Relaxed surfaces of TaNb8 (I4/mmm)

Miller indices refer to the conventional cell with roughly a = 10.0 Å, c = 3.3 Å. A slab's termination, or an adsorbate's site, needn't be the most stable one. Unless it was free, the lattice is the bulk crystal's, which may come from another functional.

A (301) slab (32 Nb and 4 Ta atoms), relaxed in RPBE:
36
Lattice="8.6545 0 0 2.8836 8.1599 0 0 0 21.9772" pbc="T T F"
Nb 9.601 2.718 7.545
Nb 5.761 8.147 7.545
Nb 0.017 0.012 7.586
Nb 5.76 0.016 7.569
Ta 3.816 2.699 7.611
Nb 6.733 2.721 7.567
Nb 1.934 5.426 7.569
Nb 4.809 5.441 7.567
Nb 7.706 5.45 7.588
Ta 1.916 1.355 9.805
Nb 4.81 1.352 9.807
Nb 7.686 1.367 9.797
Nb 2.877 4.085 9.807
Nb 5.769 4.08 9.794
Nb 8.658 4.075 9.8
Nb 3.85 6.792 9.797
Nb 6.727 6.806 9.8
Nb 9.621 6.804 9.802
Ta 0.006 0.004 12.172
Nb 5.767 0.008 12.17
Nb 3.84 2.716 12.175
Nb 6.733 2.714 12.178
Nb 9.611 2.728 12.181
Nb 1.929 5.435 12.17
Nb 4.802 5.444 12.178
Nb 7.692 5.44 12.184
Nb 5.774 8.153 12.181
Nb 1.906 1.348 14.391
Nb 4.817 1.344 14.408
Nb 7.699 1.373 14.432
Nb 2.872 4.094 14.408
Nb 5.755 4.07 14.389
Nb 8.652 4.078 14.41
Nb 3.86 6.802 14.432
Nb 6.728 6.798 14.41
Ta 9.645 6.821 14.366

A (301) slab with O added as an adsorbate (32 Nb, 1 O and 4 Ta atoms), relaxed in RPBE with the first 18 atoms held:
37
Lattice="8.6545 0 0 2.8836 8.1599 0 0 0 21.9772" pbc="T T F"
Nb 0.017 0.012 6.336
Nb 5.76 0.016 6.319
Nb 6.733 2.721 6.317
Nb 9.601 2.718 6.295
Nb 1.934 5.426 6.319
Nb 4.809 5.441 6.317
Nb 7.706 5.45 6.338
Nb 5.761 8.147 6.295
Ta 3.816 2.699 6.361
Nb 7.686 1.367 8.547
Nb 5.769 4.08 8.544
Nb 8.658 4.075 8.55
Nb 3.85 6.792 8.547
Nb 6.727 6.806 8.55
Ta 1.916 1.355 8.555
Nb 4.81 1.352 8.557
Nb 2.877 4.085 8.557
Nb 9.621 6.804 8.552
Ta 0.002 0.001 10.936
Nb 2.885 -0.001 10.913
Nb 5.777 0.007 10.946
Nb 0.961 2.719 10.912
Nb 3.837 2.714 10.9
Nb 6.745 2.722 10.939
Nb 1.931 5.444 10.946
Nb 7.7 5.445 10.93
Nb 4.815 5.453 10.939
Nb 1.899 1.342 13.133
Nb 4.803 1.33 13.121
Nb 5.677 4.015 13.106
Nb 2.855 4.085 13.12
Nb 7.765 1.432 13.243
Nb 8.649 4.168 13.246
Nb 3.937 6.844 13.243
Nb 6.811 6.767 13.246
Ta 9.797 6.928 13.245
O 8.354 5.908 14.338

A (301) slab with O added as an adsorbate (32 Nb, 1 O and 4 Ta atoms), relaxed in RPBE with the first 18 atoms held:
37
Lattice="8.6545 0 0 2.8836 8.1599 0 0 0 21.9772" pbc="T T F"
Nb 0.017 0.012 6.336
Nb 5.76 0.016 6.319
Nb 6.733 2.721 6.317
Nb 9.601 2.718 6.295
Nb 1.934 5.426 6.319
Nb 4.809 5.441 6.317
Nb 7.706 5.45 6.338
Nb 5.761 8.147 6.295
Ta 3.816 2.699 6.361
Nb 7.686 1.367 8.547
Nb 5.769 4.08 8.544
Nb 8.658 4.075 8.55
Nb 3.85 6.792 8.547
Nb 6.727 6.806 8.55
Ta 1.916 1.355 8.555
Nb 4.81 1.352 8.557
Nb 2.877 4.085 8.557
Nb 9.621 6.804 8.552
Ta 0.005 0.004 10.925
Nb 5.771 0.003 10.897
Nb 3.832 2.71 10.923
Nb 6.725 2.71 10.936
Nb 1.925 5.44 10.897
Nb 4.795 5.438 10.936
Nb 7.7 5.446 10.904
Nb 9.603 2.718 10.954
Nb 5.763 8.149 10.954
Nb 5.862 4.146 13.113
Nb 8.665 4.095 13.132
Nb 6.749 6.806 13.132
Ta 9.647 6.822 13.099
Nb 7.633 1.333 13.235
Nb 4.738 1.39 13.242
Nb 2.889 4.004 13.242
Nb 3.8 6.753 13.235
Nb 1.742 1.232 13.252
O 3.249 2.298 14.322
